Relaxed structures: Si/Si0.6875Ge0.3125 on Si0.6875Ge0.3125(001)

Each layer is strained to the substrate's lattice, and an alloy is one quasirandom cell.

A superlattice of the two layers (Ge16Si80), relaxed in r2SCAN:
96
Lattice="7.7782 0 0 0 7.7782 0 0 0 32.5994" pbc="T T T"
Si 3.879 0.021 0.689
Si 0.006 3.892 0.673
Si 3.885 3.871 0.683
Si 0.011 7.775 0.669
Si 1.94 0.004 2.032
Si 1.944 3.885 2.025
Si 5.835 3.891 2.014
Si 5.84 7.777 2.012
Si 1.942 1.946 3.372
Si 5.837 1.945 3.358
Si 1.945 5.832 3.366
Si 5.834 5.834 3.36
Si 3.892 1.945 4.706
Si 7.776 1.944 4.711
Si -0.001 5.834 4.707
Si 3.89 5.833 4.707
Si 3.89 0 6.05
Si 3.891 3.889 6.05
Si 7.777 3.89 6.052
Si 7.777 7.777 6.052
Si 1.945 0 7.394
Si 5.833 -0.001 7.395
Si 1.945 3.889 7.394
Si 5.833 3.889 7.395
Si 1.945 1.944 8.738
Si 5.833 1.944 8.737
Si 1.945 5.834 8.738
Si 5.833 5.833 8.737
Si 3.89 1.944 10.081
Si 7.777 1.943 10.08
Si 3.89 5.833 10.082
Si 7.777 5.834 10.08
Si 3.891 0 11.425
Si 7.775 0 11.424
Si 3.89 3.889 11.425
Si 7.777 3.888 11.421
Si 5.834 0.001 12.775
Si 1.942 3.889 12.762
Si 5.836 3.887 12.767
Si 1.944 7.777 12.761
Si 1.942 1.943 14.099
Si 5.835 1.949 14.12
Si 1.94 5.834 14.102
Si 5.837 5.829 14.113
Si 3.878 1.963 15.447
Si 3.884 5.815 15.44
Si 0.01 1.945 15.457
Si 0.005 5.833 15.459
Si 0.005 0.002 16.805
Si 0.029 3.887 16.799
Si 3.858 3.893 16.798
Ge 3.883 7.774 16.825
Si 5.869 0.004 18.167
Si 1.944 3.908 18.176
Ge 5.831 3.884 18.152
Si 1.908 7.758 18.188
Si 1.914 5.836 19.54
Ge 1.94 1.942 19.564
Ge 5.838 1.916 19.585
Ge 5.865 5.86 19.56
Si 0.029 5.819 20.944
Ge 3.859 5.874 20.936
Si 3.884 1.907 20.96
Si 0.005 1.959 20.965
Si 0.005 3.892 22.29
Ge 3.886 3.868 22.308
Ge 0.007 7.775 22.34
Si 3.882 0.022 22.361
Si 1.965 0.004 23.724
Si 5.813 0.001 23.72
Ge 1.912 3.886 23.719
Ge 5.868 3.89 23.712
Si 1.938 1.919 25.084
Si 5.84 1.924 25.089
Si 1.942 5.86 25.078
Si 5.836 5.856 25.083
Si 0.007 1.929 26.435
Si 3.881 1.961 26.415
Si 3.885 5.817 26.409
Si 0.003 5.85 26.428
Si 0.004 0 27.796
Si 0.028 3.889 27.752
Si 3.859 3.893 27.762
Ge 3.885 7.774 27.799
Si 5.863 0.004 29.148
Si 1.94 3.909 29.133
Ge 5.836 3.884 29.112
Si 1.914 7.758 29.168
Ge 1.94 1.951 30.533
Si 1.914 5.827 30.509
Ge 5.866 5.852 30.532
Ge 5.839 1.924 30.557
Si 0.006 1.948 31.941
Si 3.883 1.942 31.933
Si 0.031 5.829 31.92
Ge 3.858 5.839 31.91
